Relaxed structures: Fd-3m ZnGa2O4(111) on Cm ScAl3N4(010) [wurtzite (11-20)]

2 cells of ZnGa2O4(111) on 1 of ScAl3N4(010), with [1-10] along [001]; the film is strained by −0.8% and −5.0% in the plane and +2.0% along its normal. The learned potential PET-MAD placed the film on the substrate, for up to three pairs of terminations. DFT then relaxed up to 6 Å on each side of the interface, with the rest of the substrate held and the rest of the film rigid, and the same atoms of each slab alone.

The strained slab of Fd-3m ZnGa2O4(111) alone (32 Ga, 64 O and 16 Zn atoms), relaxed in r2SCAN+rVV10:
112
Lattice="5.592 0 0 0.0003 10.1111 0 0 0 33.6" pbc="T T F"
O 4.239 5.563 6.798
Ga 2.819 4.948 7.551
Zn 5.325 6.612 7.857
Zn 2.725 1.458 8.256
O 2.712 3.376 8.518
O 1.416 5.606 8.509
O 1.222 0.539 8.658
O 4.181 0.5 8.705
O 5.398 3.161 8.815
O 2.705 8.029 8.794
O 5.5 8.134 8.775
Ga 5.503 1.37 9.699
Ga 1.296 9.045 9.659
Ga 4.102 8.988 9.705
Ga 1.204 3.944 9.777
Ga 4.064 3.754 9.99
Ga 2.499 6.601 9.97
O 2.688 4.831 10.723
O 5.503 9.853 10.83
O 1.218 2.372 10.958
O 5.456 4.64 11.011
O 3.924 7.335 11.017
O 2.686 9.63 10.99
O 4.179 2.267 11.076
O 1.311 7.398 11.109
Zn 2.64 1.276 11.728
Zn 5.406 6.438 11.766
Ga 5.523 3.022 12.295
Ga 2.682 8.166 12.276
Zn 5.495 9.807 12.765
Zn 2.701 4.786 12.854
O 5.501 1.518 13.538
O 2.705 6.574 13.538
O 1.196 3.805 13.562
O 4.207 3.809 13.563
O 1.411 8.865 13.563
O 3.992 8.86 13.562
O 2.704 1.341 13.675
O 5.5 6.396 13.675
Ga 1.304 2.203 14.729
Ga 4.1 2.206 14.727
Ga 5.5 4.733 14.729
Ga 1.304 7.262 14.727
Ga 4.1 7.259 14.729
Ga 2.704 9.788 14.729
O 5.497 3.067 15.782
O 2.701 8.123 15.782
O 1.415 0.605 15.894
O 3.994 0.602 15.893
O 2.7 2.891 15.918
O 1.198 5.658 15.893
O 4.211 5.66 15.894
O 5.496 7.947 15.918
Zn 2.704 4.701 16.621
Zn 5.5 9.756 16.621
Ga 2.703 1.363 17.179
Ga 5.499 6.418 17.179
Zn 5.498 3.079 17.736
Zn 2.702 8.135 17.736
O 5.501 4.889 18.439
O 2.705 9.944 18.439
O 1.411 2.124 18.464
O 3.992 2.12 18.463
O 1.196 7.175 18.463
O 4.207 7.179 18.464
O 2.704 4.711 18.576
O 5.5 9.767 18.576
Ga 1.304 0.521 19.629
Ga 4.1 0.518 19.63
Ga 2.704 3.047 19.63
Ga 1.304 5.574 19.63
Ga 4.1 5.576 19.629
Ga 5.5 8.103 19.63
O 2.701 1.382 20.683
O 5.497 6.438 20.683
O 5.496 1.206 20.82
O 1.415 3.975 20.795
O 3.994 3.973 20.794
O 2.7 6.261 20.82
O 1.198 9.028 20.794
O 4.211 9.03 20.795
Zn 5.5 3.003 21.543
Zn 2.704 8.08 21.589
Ga 2.704 4.739 22.072
Ga 5.5 9.736 22.108
Zn 2.704 1.315 22.596
Zn 5.5 6.453 22.639
O 1.215 0.407 23.343
O 4.192 0.407 23.344
O 2.703 3.121 23.308
O 1.389 5.422 23.34
O 4.018 5.423 23.339
O 5.5 8.228 23.335
O 2.705 8.005 23.505
O 5.5 2.964 23.575
Ga 5.498 1.206 24.483
Ga 1.345 3.869 24.486
Ga 4.063 3.869 24.484
Ga 2.704 6.356 24.632
Ga 1.303 8.821 24.654
Ga 4.108 8.819 24.656
O 2.705 4.625 25.532
O 5.501 9.778 25.55
O 1.406 7.217 25.662
O 4.003 7.215 25.664
O 2.706 9.509 25.699
O 1.221 2.225 25.786
O 4.187 2.224 25.788
O 5.501 4.499 25.839
Zn 2.702 1.126 25.999
Zn 5.502 6.363 26.125
Ga 5.499 2.956 26.808
